Relaxed structures from a DFT study of F on O's site in amorphous In-Ga-Zn oxide (In:Ga:Zn = 2:3:1)

They can include metastable forms and reference structures, such as a clean host or a free molecule. Learned potentials proposed many of the starting structures, and made any amorphous part.

A periodic cell (FGa36In24O101Zn12, charge +1), relaxed in r2SCAN:
174
Lattice="12.9819 0 0 0 12.9819 0 0 0 12.9819" pbc="T T T"
O 10.493 10.747 0.008
O 0.378 9.5 0.188
Ga 8.603 4.759 0.319
Ga 2.835 3.226 0.523
O 2.259 12.045 0.611
O 7.068 3.814 0.78
O 3.596 9.019 0.757
O 7.052 10.829 0.887
O 6.599 7.924 1.033
Ga 8.858 10.572 0.992
In 1.086 0.796 1.089
O 12.829 2.538 1.066
O 1.753 4.704 1.121
O 11.778 7.126 1.154
In 11.441 9.181 1.242
O 10.077 4.204 1.286
Ga 3.276 5.792 1.341
Ga 0.392 6.084 1.275
In 6.783 12.892 1.282
O 4.274 4.153 1.361
O 9.329 8.803 1.409
In 3.909 11.022 1.462
Zn 1.741 9.03 1.558
Ga 4.997 8.29 1.811
O 10.359 1.083 1.925
O 2.771 1.883 1.916
O 1.664 7.196 2.047
Ga 5.86 3.905 2.195
O 4.878 12.68 2.163
Ga 7.989 7.839 2.254
Ga 9.824 2.781 2.428
O 8.465 6.072 2.533
O 4.314 6.765 2.511
In 10.603 6.132 2.584
O 9.73 11.155 2.598
Ga 12.743 3.366 2.654
O 12.532 5.182 2.703
Ga 4.167 1.21 2.91
O 5.053 9.77 2.897
O 12.64 9.85 2.944
O 7.958 0.344 3.026
O 5.7 2.244 3.063
O 2.487 10.333 3.059
O 0.79 12.946 3.093
Ga 9.765 12.866 3.187
O 8.308 3.103 3.457
Ga 0.902 11.151 3.494
O 6.147 4.999 3.616
O 11.189 3.017 3.694
O 10.771 7.917 3.905
O 7.93 8.757 3.851
O 0.931 2.839 3.984
Zn 1.604 7.108 3.96
Ga 7.143 1.618 4.1
Ga 7.965 4.876 4.104
Zn 9.432 9.93 4.078
O 2.454 5.423 4.334
Ga 1.513 1.143 4.353
Ga 3.98 9.77 4.39
In 4.458 6.162 4.506
O 3.35 1.011 4.572
O 9.826 5.394 4.606
Ga 12.117 9.021 4.589
O 10.594 0.064 4.833
O 5.996 0.201 4.849
O 3.267 8.097 4.822
Ga 11.076 4.153 5.147
Ga 1.334 4.258 5.121
O 0.412 7.901 5.302
O 0.614 10.913 5.324
O 6.097 7.278 5.388
O 10.904 10.193 5.416
Zn 9.902 7.184 5.494
Ga 7.137 8.8 5.535
O 5.663 10.072 5.527
O 12.652 4.935 5.673
O 8.18 10.739 5.75
Ga 6.646 11.729 5.738
Zn 12.05 12.051 5.745
O 0.844 0.449 5.932
O 7.78 1.866 5.875
O 7.5 4.669 5.978
O 3.16 10.6 6.008
In 9.705 1.272 6.244
In 4.708 0.963 6.328
O 4.643 5.279 6.426
O 2.067 3.408 6.548
In 2.086 8.604 6.485
Ga 1.889 11.93 6.482
O 10.421 3.189 6.562
Ga 6.365 5.965 6.623
O 8.529 8.036 6.605
Ga 7.243 3.172 7.12
In 9.765 10.745 7.147
O 10.876 7.196 7.233
In 12.726 6.392 7.298
O 5.805 12.233 7.346
O 3.045 0.343 7.406
O 1.815 6.426 7.393
O 5.503 2.507 7.475
In 4.747 10.251 7.52
In 1.396 1.823 7.693
O 9.462 12.793 7.656
O 12.287 1.546 7.817
In 3.175 4.821 7.751
O 11.75 11.437 7.836
O 3.672 8.48 8.032
Ga 11.384 3.141 8.148
O 0.698 8.813 8.071
O 6.671 6.356 8.327
Ga 9.398 7.689 8.251
O 6.399 9.224 8.302
O 1.488 11.555 8.258
O 12.277 4.655 8.55
O 8.065 3.567 8.668
Ga 0.108 10.437 8.687
O 9.508 9.53 8.884
In 11.074 0.198 8.98
O 2.889 3.253 9.064
In 2.181 7.539 9.242
O 4.128 11.246 9.242
O 10.382 2.192 9.34
Zn 4.742 2.567 9.299
In 5.379 7.646 9.325
Zn 5.713 12.539 9.311
Ga 2.733 12.69 9.28
O 3.756 6.106 9.627
Zn 7.575 9.856 9.595
O 1.529 1.128 9.674
O 9.162 6.622 9.733
In 7.469 5.155 9.842
O 0.325 6.766 9.901
O 4.381 0.777 10.086
Ga 12.699 5.073 10.328
O 7.051 11.641 10.37
O 5.649 3.866 10.51
O 12.557 10.309 10.489
O 10.063 12.227 10.614
O 7.814 1.482 10.742
Ga 9.306 2.616 10.714
Ga 2.024 2.691 10.718
Ga 3.682 10.393 10.842
O 2.269 8.895 10.916
O 2.386 11.798 10.949
O 6.187 6.452 11.009
O 5.008 9.034 10.974
In 10.236 10.045 10.968
O 0.41 3.554 11.053
Ga 8.296 12.752 11.103
Ga 4.411 5.204 11.207
Ga 10.138 6.567 11.359
In 0.13 8.297 11.389
O 8.077 9.332 11.429
O 8.392 4.026 11.496
O 11.255 5.11 11.462
O 11.029 8.177 11.469
O 3.269 3.795 11.729
In 6.561 2.71 11.989
Zn 6.41 10.382 12.043
O 10.459 2.074 12.073
Zn 3.674 8.039 12.07
In 0.767 11.313 12.126
In 3.819 0.259 12.161
Zn 7.281 7.593 12.171
O 4.649 11.287 12.315
O 2.25 1.659 12.376
Zn 11.949 3.24 12.415
F 0.842 6.6 12.465
O 3.909 6.305 12.642
O 8.829 6.454 12.656
O 5.64 1.136 12.921
O 8.552 12.748 12.948
O 12.62 12.83 12.861
In 10.627 0.196 12.959

A periodic cell (FGa36In24O101Zn12, charge +1), relaxed in HSE06:
174
Lattice="12.9819 0 0 0 12.9819 0 0 0 12.9819" pbc="T T T"
O 10.496 10.73 0.009
O 0.371 9.507 0.182
Ga 8.613 4.743 0.286
Ga 2.836 3.232 0.527
O 2.252 12.038 0.608
O 7.074 3.811 0.761
O 3.607 9.029 0.763
O 7.063 10.844 0.868
Ga 8.864 10.575 0.991
In 1.105 0.79 1.081
O 12.858 2.531 1.064
O 1.771 4.723 1.127
O 6.601 7.931 1.056
O 11.775 7.143 1.184
In 11.444 9.185 1.249
O 10.057 4.21 1.291
Ga 3.302 5.785 1.33
Ga 0.396 6.101 1.292
In 6.783 12.886 1.27
O 4.286 4.147 1.356
O 9.334 8.814 1.43
Zn 1.746 9.034 1.546
In 3.895 11.031 1.467
Ga 4.996 8.299 1.824
O 10.349 1.095 1.922
O 2.775 1.884 1.912
O 1.647 7.216 2.066
O 4.876 12.686 2.145
Ga 5.873 3.898 2.184
Ga 7.995 7.851 2.27
Ga 9.818 2.793 2.43
O 4.299 6.775 2.516
Ga 12.749 3.36 2.647
O 8.48 6.098 2.574
In 10.603 6.136 2.593
O 9.708 11.171 2.602
O 12.516 5.169 2.678
Ga 4.169 1.213 2.902
O 5.028 9.78 2.905
O 7.949 0.359 3.002
O 12.609 9.873 2.955
O 5.697 2.246 3.065
O 2.471 10.334 3.056
O 0.809 12.95 3.086
Ga 9.752 12.88 3.177
O 8.3 3.108 3.449
Ga 0.892 11.155 3.49
O 6.147 5.001 3.597
O 11.194 3.014 3.68
O 10.771 7.901 3.925
O 7.921 8.77 3.862
O 0.937 2.841 3.981
Zn 1.62 7.116 3.974
Ga 7.137 1.615 4.091
Ga 7.961 4.879 4.101
Zn 9.414 9.953 4.091
Ga 1.522 1.144 4.347
O 2.455 5.425 4.357
Ga 3.965 9.766 4.401
In 4.459 6.15 4.5
O 3.36 1.018 4.565
O 9.83 5.369 4.617
Ga 12.103 9.017 4.587
O 10.573 0.073 4.826
O 3.267 8.097 4.841
O 6.014 0.187 4.863
Ga 11.082 4.135 5.141
Ga 1.336 4.251 5.124
O 0.418 7.929 5.303
O 0.611 10.949 5.318
O 6.087 7.265 5.384
O 10.897 10.192 5.425
Zn 9.9 7.159 5.504
Ga 7.132 8.78 5.542
O 5.658 10.054 5.542
O 12.651 4.934 5.659
Ga 6.636 11.703 5.748
Zn 12.029 12.044 5.739
O 8.175 10.727 5.778
O 0.858 0.472 5.932
O 7.784 1.881 5.856
O 7.474 4.671 5.965
O 3.149 10.596 6.014
In 9.684 1.267 6.236
In 4.71 0.939 6.32
O 4.625 5.274 6.421
In 2.082 8.6 6.495
Ga 1.881 11.936 6.483
O 10.469 3.143 6.552
O 2.032 3.424 6.578
Ga 6.345 5.96 6.624
O 8.514 7.999 6.612
Ga 7.221 3.173 7.1
O 10.892 7.201 7.236
In 9.768 10.742 7.154
In 12.718 6.361 7.285
O 5.792 12.211 7.345
O 3.052 0.338 7.397
O 1.793 6.43 7.41
O 5.501 2.479 7.453
In 4.736 10.235 7.526
O 9.47 12.788 7.634
In 1.407 1.809 7.688
In 3.161 4.839 7.748
O 11.74 11.433 7.847
O 12.316 1.536 7.886
O 3.662 8.475 8.033
O 0.724 8.842 8.086
Ga 11.397 3.122 8.157
Ga 9.409 7.687 8.246
O 6.621 6.335 8.332
O 6.376 9.219 8.327
O 1.468 11.592 8.258
O 8.023 3.576 8.647
O 12.258 4.656 8.552
Ga 0.112 10.452 8.696
O 9.503 9.526 8.874
In 11.055 0.192 8.972
O 2.927 3.292 9.071
In 2.174 7.553 9.247
O 4.113 11.237 9.239
O 10.347 2.183 9.312
Zn 4.755 2.566 9.285
In 5.37 7.644 9.339
Zn 5.71 12.517 9.309
Ga 2.739 12.691 9.28
O 3.747 6.129 9.64
Zn 7.579 9.854 9.595
O 1.582 1.158 9.665
O 9.155 6.614 9.717
In 7.46 5.152 9.829
O 0.339 6.773 9.92
O 4.397 0.77 10.084
Ga 12.702 5.084 10.322
O 7.057 11.642 10.376
O 5.65 3.859 10.529
O 12.565 10.311 10.496
O 10.06 12.205 10.593
Ga 9.325 2.603 10.723
Ga 2.051 2.71 10.711
O 7.838 1.475 10.768
Ga 3.671 10.395 10.845
O 2.269 8.895 10.923
O 2.377 11.8 10.948
O 0.43 3.566 11.031
O 6.196 6.452 11.002
O 5.002 9.042 10.977
In 10.23 10.035 10.976
Ga 8.31 12.741 11.11
Ga 4.409 5.206 11.201
Ga 10.135 6.562 11.337
O 11.257 5.114 11.444
O 11.03 8.171 11.433
In 0.125 8.307 11.387
O 8.084 9.331 11.428
O 8.403 4.015 11.477
O 3.266 3.808 11.739
O 10.504 2.059 12.048
In 6.572 2.703 11.982
Zn 6.403 10.389 12.034
In 3.833 0.262 12.145
Zn 3.676 8.044 12.077
In 0.766 11.315 12.127
Zn 7.284 7.586 12.184
O 4.633 11.294 12.315
O 2.278 1.66 12.374
Zn 11.999 3.217 12.393
F 0.821 6.615 12.483
O 3.925 6.308 12.64
O 8.835 6.441 12.641
O 5.662 1.125 12.905
O 8.58 12.742 12.949
O 12.621 12.821 12.877
In 10.639 0.207 12.974

A periodic cell (FGa36In24O101Zn12, charge -1), relaxed in r2SCAN:
174
Lattice="12.9819 0 0 0 12.9819 0 0 0 12.9819" pbc="T T T"
O 10.454 10.817 0.034
O 0.406 9.511 0.127
Ga 8.652 4.725 0.27
Ga 2.871 3.253 0.551
O 2.221 12.021 0.632
O 7.104 3.828 0.814
O 3.617 9.051 0.753
O 7.042 10.86 0.887
O 6.641 7.918 1.01
Ga 8.839 10.591 1.033
In 1.13 0.782 1.125
O 12.847 2.472 1.079
O 1.797 4.729 1.135
In 11.448 9.123 1.052
Ga 0.442 6.091 1.243
O 11.809 7.085 1.154
O 10.1 4.17 1.274
In 6.774 12.936 1.282
O 4.31 4.196 1.38
Ga 3.313 5.837 1.356
O 9.349 8.829 1.43
Zn 1.733 9.065 1.533
In 3.911 11.058 1.457
Ga 5.041 8.33 1.79
O 10.323 1.083 1.923
O 2.814 1.903 1.928
O 1.715 7.217 2.019
Ga 5.897 3.943 2.218
Ga 8.02 7.797 2.232
O 4.881 12.71 2.187
Ga 9.827 2.786 2.453
O 4.369 6.809 2.523
Ga 12.762 3.372 2.628
O 8.52 6.057 2.559
In 10.651 6.079 2.597
O 9.67 11.232 2.616
O 12.589 5.183 2.677
O 12.649 9.886 2.847
O 5.054 9.808 2.884
O 7.922 0.4 3.042
Ga 4.183 1.24 2.954
O 0.804 0.011 3.123
O 5.695 2.304 3.126
O 2.485 10.364 3.076
Ga 9.723 12.925 3.262
O 8.324 3.123 3.501
Ga 0.888 11.185 3.489
O 6.191 5.042 3.646
O 11.22 3.048 3.67
O 7.918 8.732 3.804
Zn 1.676 7.136 3.935
O 10.787 7.857 3.892
O 0.971 2.888 3.958
Zn 9.432 9.888 3.971
Ga 7.147 1.663 4.152
Ga 8.008 4.894 4.15
O 2.525 5.454 4.34
Ga 1.493 1.193 4.41
Ga 3.967 9.825 4.388
In 4.524 6.226 4.53
Ga 12.128 9.012 4.456
O 3.338 1.024 4.597
O 9.863 5.363 4.656
O 3.329 8.129 4.834
O 10.489 0.154 4.928
O 5.981 0.258 4.879
Ga 1.363 4.305 5.111
Ga 11.128 4.103 5.197
O 0.488 8.019 5.181
O 10.899 10.166 5.292
O 0.568 11.058 5.312
O 6.179 7.333 5.441
Zn 10.015 7.149 5.539
Ga 7.165 8.889 5.501
O 5.598 10.12 5.517
O 12.685 5.005 5.619
O 8.095 10.692 5.623
Ga 6.62 11.762 5.737
Zn 11.903 12.021 5.722
O 7.751 1.918 5.943
O 0.799 0.594 6.001
O 7.517 4.713 6.03
O 3.089 10.654 6.027
In 4.674 1.01 6.361
O 2.113 3.423 6.523
O 4.69 5.369 6.476
In 2.086 8.619 6.471
Ga 1.819 12.029 6.506
In 9.589 1.224 6.557
O 10.576 3.099 6.588
O 8.702 8.24 6.598
Ga 6.41 6.028 6.688
In 9.705 10.456 7.04
Ga 7.199 3.222 7.168
O 1.849 6.478 7.333
O 10.887 7.046 7.309
O 5.781 12.271 7.344
O 3.008 0.421 7.434
O 5.456 2.573 7.502
In 12.757 6.221 7.464
In 4.703 10.293 7.515
O 9.317 12.411 7.568
In 3.172 4.861 7.732
In 1.305 1.955 7.775
O 11.712 11.309 7.75
O 3.691 8.5 8.042
O 0.751 8.863 8.071
O 12.29 1.473 8.196
Ga 11.3 3.067 8.335
Ga 9.407 7.637 8.298
O 6.399 9.307 8.287
O 1.428 11.67 8.288
O 6.831 6.495 8.353
O 12.707 4.401 8.485
O 9.818 1.722 8.739
O 7.982 3.639 8.732
Ga 0.113 10.461 8.664
O 9.523 9.464 8.932
In 10.942 12.952 8.928
O 2.89 3.369 9.102
In 2.175 7.535 9.231
O 4.098 11.303 9.235
Zn 4.722 2.641 9.349
In 5.412 7.712 9.336
Zn 5.715 12.573 9.306
Ga 2.719 12.778 9.287
O 3.806 6.171 9.641
Zn 7.598 9.918 9.576
O 1.6 1.253 9.748
O 9.179 6.705 9.846
O 0.266 6.753 9.817
O 10.664 3.896 9.87
In 7.535 5.247 9.934
O 4.41 0.828 10.084
Ga 9.301 2.672 10.33
Ga 12.247 4.98 10.313
O 7.021 11.662 10.386
O 12.553 10.337 10.464
O 7.769 1.515 10.64
O 5.648 3.925 10.56
O 9.98 12.128 10.616
Ga 1.975 2.843 10.752
Ga 3.666 10.448 10.834
O 2.286 8.933 10.891
O 6.228 6.535 11.028
O 5.009 9.106 10.976
In 10.182 10.023 10.986
O 2.381 11.866 10.958
Ga 8.273 12.819 11.07
O 0.333 3.677 11.18
Ga 4.422 5.249 11.224
In 0.136 8.294 11.296
Ga 10.407 6.485 11.35
O 8.069 9.37 11.439
O 8.386 3.962 11.512
O 10.501 1.84 11.723
O 11.054 8.276 11.694
O 3.246 3.87 11.758
In 6.636 2.722 11.98
Zn 6.397 10.418 12.032
In 3.826 0.334 12.133
Zn 3.673 8.08 12.056
In 0.741 11.349 12.098
Zn 7.442 7.601 12.155
Zn 12.09 2.699 12.262
O 4.635 11.354 12.321
O 2.249 1.718 12.408
F 0.916 6.685 12.457
O 8.978 6.415 12.62
O 3.953 6.359 12.661
O 12.617 12.897 12.833
O 5.626 1.204 12.94
O 8.479 12.845 12.923
In 10.577 0.14 12.956

A periodic cell (FGa36In24O101Zn12, charge -1), relaxed in HSE06:
174
Lattice="12.9819 0 0 0 12.9819 0 0 0 12.9819" pbc="T T T"
O 10.468 10.809 0.031
O 0.375 9.489 0.107
Ga 8.663 4.726 0.252
Ga 2.861 3.247 0.569
O 2.089 11.881 0.724
O 7.111 3.843 0.805
O 3.631 9.061 0.759
O 7.039 10.864 0.875
O 6.644 7.923 1.034
Ga 8.841 10.606 1.011
In 1.154 0.744 1.111
O 12.889 2.45 1.082
O 1.811 4.74 1.147
In 11.443 9.123 1.058
O 11.806 7.098 1.178
O 10.09 4.178 1.277
Ga 3.331 5.831 1.345
Ga 0.444 6.103 1.253
In 6.774 12.922 1.277
O 4.315 4.185 1.381
O 9.349 8.849 1.437
Zn 1.732 9.084 1.506
In 3.88 11.07 1.466
Ga 5.042 8.343 1.807
O 10.316 1.096 1.918
O 2.808 1.894 1.933
O 1.706 7.238 2.014
Ga 5.907 3.942 2.211
Ga 8.031 7.809 2.242
O 4.865 12.726 2.154
Ga 9.828 2.8 2.454
O 4.357 6.816 2.523
Ga 12.773 3.359 2.623
O 12.576 5.166 2.649
O 8.539 6.078 2.583
In 10.657 6.082 2.606
O 9.642 11.248 2.608
O 12.627 9.914 2.846
O 5.037 9.823 2.89
O 7.912 0.415 3.02
Ga 4.189 1.248 2.95
O 0.821 0.022 3.124
O 5.698 2.308 3.128
O 2.484 10.352 3.106
Ga 9.711 12.939 3.247
O 8.322 3.128 3.493
Ga 0.893 11.195 3.473
O 6.194 5.047 3.632
O 11.227 3.051 3.663
O 7.918 8.734 3.815
Zn 1.7 7.152 3.928
O 10.803 7.84 3.901
O 0.974 2.897 3.967
Zn 9.405 9.922 3.978
Ga 7.147 1.663 4.148
Ga 8.008 4.895 4.148
Ga 1.51 1.202 4.401
O 2.519 5.459 4.361
Ga 12.125 9.017 4.442
Ga 3.957 9.818 4.397
In 4.521 6.216 4.523
O 3.354 1.042 4.595
O 9.864 5.348 4.668
O 5.999 0.247 4.893
O 10.474 0.156 4.912
O 3.341 8.121 4.851
Ga 1.355 4.31 5.122
Ga 11.134 4.096 5.196
O 0.51 8.062 5.157
O 10.885 10.156 5.295
O 0.562 11.096 5.298
O 6.172 7.318 5.441
Zn 10.024 7.141 5.543
Ga 7.163 8.865 5.507
O 5.592 10.1 5.532
O 12.679 5.009 5.627
O 8.085 10.671 5.646
Ga 6.607 11.734 5.74
Zn 11.873 11.996 5.706
O 7.77 1.928 5.927
O 0.832 0.615 5.999
O 7.496 4.711 6.022
O 3.081 10.642 6.041
In 4.678 0.989 6.357
In 9.592 1.228 6.542
O 4.665 5.353 6.462
In 2.088 8.609 6.472
Ga 1.814 12.025 6.504
O 10.605 3.076 6.582
O 2.071 3.44 6.558
O 8.695 8.213 6.606
Ga 6.381 6.013 6.686
In 9.704 10.454 7.043
Ga 7.198 3.219 7.154
O 1.834 6.488 7.347
O 10.92 7.077 7.307
O 5.771 12.244 7.339
O 3.02 0.404 7.426
O 5.469 2.545 7.476
In 12.756 6.209 7.487
In 4.692 10.277 7.527
O 9.336 12.414 7.53
In 1.296 1.921 7.748
In 3.151 4.88 7.727
O 11.704 11.302 7.756
O 3.689 8.494 8.046
O 0.781 8.895 8.07
O 12.293 1.462 8.223
Ga 11.3 3.05 8.341
Ga 9.438 7.648 8.29
O 6.377 9.305 8.324
O 1.405 11.703 8.289
O 6.757 6.46 8.358
O 12.677 4.414 8.502
O 9.81 1.711 8.728
O 7.945 3.636 8.732
Ga 0.114 10.472 8.667
O 9.521 9.469 8.924
In 10.926 12.946 8.911
O 2.941 3.428 9.126
In 2.173 7.563 9.236
O 4.077 11.299 9.242
Zn 4.747 2.658 9.323
Zn 5.719 12.548 9.291
Ga 2.715 12.773 9.284
In 5.407 7.713 9.362
Zn 7.6 9.917 9.59
O 1.648 1.288 9.715
O 3.793 6.205 9.669
O 9.177 6.691 9.81
O 0.287 6.779 9.814
O 10.663 3.862 9.875
In 7.526 5.252 9.922
O 4.443 0.836 10.056
Ga 9.314 2.654 10.342
Ga 12.231 4.966 10.328
O 7.019 11.669 10.401
O 12.563 10.332 10.463
O 5.638 3.931 10.59
O 9.973 12.107 10.586
O 7.796 1.509 10.675
Ga 1.991 2.858 10.736
O 2.292 8.945 10.905
Ga 3.644 10.463 10.852
O 6.253 6.557 11.021
O 5.008 9.139 10.995
In 10.183 10.021 10.989
O 2.374 11.894 10.981
Ga 8.287 12.807 11.083
O 0.337 3.656 11.168
Ga 4.386 5.236 11.218
Ga 10.403 6.484 11.319
In 0.125 8.287 11.292
O 8.085 9.383 11.447
O 8.391 3.967 11.5
O 10.509 1.822 11.734
O 11.046 8.269 11.656
O 3.224 3.862 11.779
In 6.661 2.742 11.977
Zn 6.378 10.426 12.031
In 3.906 0.38 12.073
Zn 3.688 8.086 12.063
In 0.725 11.335 12.099
Zn 7.453 7.606 12.168
Zn 12.123 2.655 12.261
O 4.6 11.392 12.339
O 2.3 1.676 12.412
F 0.878 6.663 12.457
O 8.99 6.41 12.603
O 3.956 6.354 12.652
O 12.619 12.912 12.799
O 5.682 1.205 12.924
O 8.507 12.798 12.932
In 10.589 0.141 12.969
